Relaxed structures: BaZrO3/Ba0.5Ca0.5Zr0.25Hf0.75O3 on SrZr0.75Sn0.25O3(001)

Each layer is strained to the substrate's lattice, and an alloy is one ordered cell. In a superlattice, the layers' middles were held while the interfaces relaxed.

Bulk BaZrO3, strained in its (001) plane, started from a⁻a⁻c⁺ tilts (BaZrO3), relaxed in r2SCAN:
{"group": "P4/mbm", "cell": {"a": 5.79, "c": 4.28}, "sites": [["Ba", "2c", 0, 0.5, 0.5], ["O", "2b", 0, 0, 0.5], ["O", "4g", 0.2246, 0.2754, 0], ["Zr", "2a", 0, 0, 0]]}

A superlattice of the two layers (18 Ba, 6 Ca, 8 Hf, 72 O and 16 Zr atoms), relaxed in r2SCAN:
120
Lattice="5.79 0 0 0 5.79 0 -0.0087 0.0153 50.4685" pbc="T T T"
O 4.631 4.054 0.335
Ba 2.957 5.729 2.034
O 0.152 0.338 2.069
O 2.56 2.741 2.071
Ca 0.137 2.76 2.094
O 4.605 4.08 3.744
O 4.149 1.242 4.118
Hf 2.912 2.896 4.122
O 1.655 4.538 4.112
Hf 0 5.774 4.118
O 1.204 1.692 4.475
Ba 2.832 0.063 6.171
Ca 5.701 2.981 6.158
O 3.274 3.084 6.178
O 5.604 5.403 6.168
O 1.198 1.712 7.832
Zr 5.787 0.005 8.234
O 4.127 1.249 8.231
Hf 2.892 2.9 8.234
O 1.657 4.55 8.238
O 4.586 4.087 8.637
O 0.185 0.393 10.302
O 2.513 2.709 10.294
Ca 0.084 2.816 10.307
Ba 2.95 5.738 10.297
O 4.572 4.115 11.96
O 1.627 4.533 12.347
Hf 5.785 0.007 12.351
O 4.154 1.271 12.356
Hf 2.89 2.902 12.351
O 1.209 1.689 12.742
Ba 2.83 0.066 14.405
Ca 5.696 2.988 14.395
O 3.267 3.095 14.409
O 5.595 5.411 14.4
O 1.195 1.717 16.072
Zr 5.783 0.01 16.475
O 4.122 1.254 16.47
Hf 2.887 2.905 16.474
O 1.656 4.56 16.475
O 4.583 4.092 16.882
O 2.511 2.726 18.539
Ba 2.948 5.74 18.546
O 0.173 0.399 18.55
Ca 0.073 2.82 18.566
O 4.578 4.114 20.254
Hf 5.779 0.029 20.608
O 4.126 1.269 20.614
Hf 2.865 2.909 20.604
O 1.639 4.571 20.606
O 1.173 1.73 20.979
Ca 5.635 3.041 22.646
Ba 2.821 0.075 22.7
O 3.215 3.062 22.663
O 5.636 5.472 22.665
O 1.15 1.75 24.413
Zr 5.757 0.028 24.754
O 4.095 1.255 24.822
Zr 2.868 2.932 24.753
O 1.648 4.598 24.829
O 4.536 4.154 24.895
O 0.062 0.103 26.902
O 2.799 2.836 26.9
Ba 5.769 2.917 26.898
Ba 2.9 5.789 26.939
O 4.17 4.519 28.995
Zr 0.001 0.02 29.051
O 1.635 1.265 29.12
O 4.517 1.639 29.053
Zr 2.879 2.898 29.051
O 1.26 4.172 29.051
O 2.899 2.925 31.197
Ba 5.783 2.907 31.195
Ba 2.895 5.795 31.201
O 5.765 5.79 31.198
Zr 5.781 0.014 33.346
O 4.143 1.27 33.346
O 1.248 1.652 33.345
Zr 2.886 2.909 33.346
O 4.525 4.165 33.346
O 1.63 4.547 33.345
Ba 2.887 0.014 35.486
O 5.782 0.014 35.486
O 2.885 2.909 35.486
Ba 5.781 2.909 35.486
Zr 5.781 0.014 37.626
O 1.63 1.271 37.627
O 4.525 1.653 37.626
Zr 2.886 2.909 37.626
O 1.248 4.166 37.627
O 4.143 4.548 37.626
Ba 2.886 0.014 39.767
O 5.78 0.014 39.767
O 2.887 2.909 39.767
Ba 5.782 2.909 39.767
Zr 5.781 0.018 41.905
O 4.141 1.273 41.904
O 1.243 1.657 41.89
Zr 2.883 2.91 41.905
O 4.52 4.171 41.92
O 1.628 4.549 41.903
O 0.015 0.038 44.042
Ba 2.879 0.022 44.039
O 2.864 2.886 44.042
Ba 5.778 2.913 44.046
O 4.144 4.547 46.1
O 1.596 1.306 46.246
O 4.505 1.64 46.179
Zr 2.892 2.92 46.181
O 1.261 4.186 46.178
Zr 5.771 5.799 46.18
Ba 2.873 0.028 48.283
Ba 0.002 2.899 48.323
O 2.98 2.99 48.321
O 5.703 5.711 48.321
O 1.246 1.656 50.306
O 4.132 1.226 50.386
O 1.677 4.56 50.389
Zr 2.905 2.886 50.46
Zr 0.016 5.787 50.458
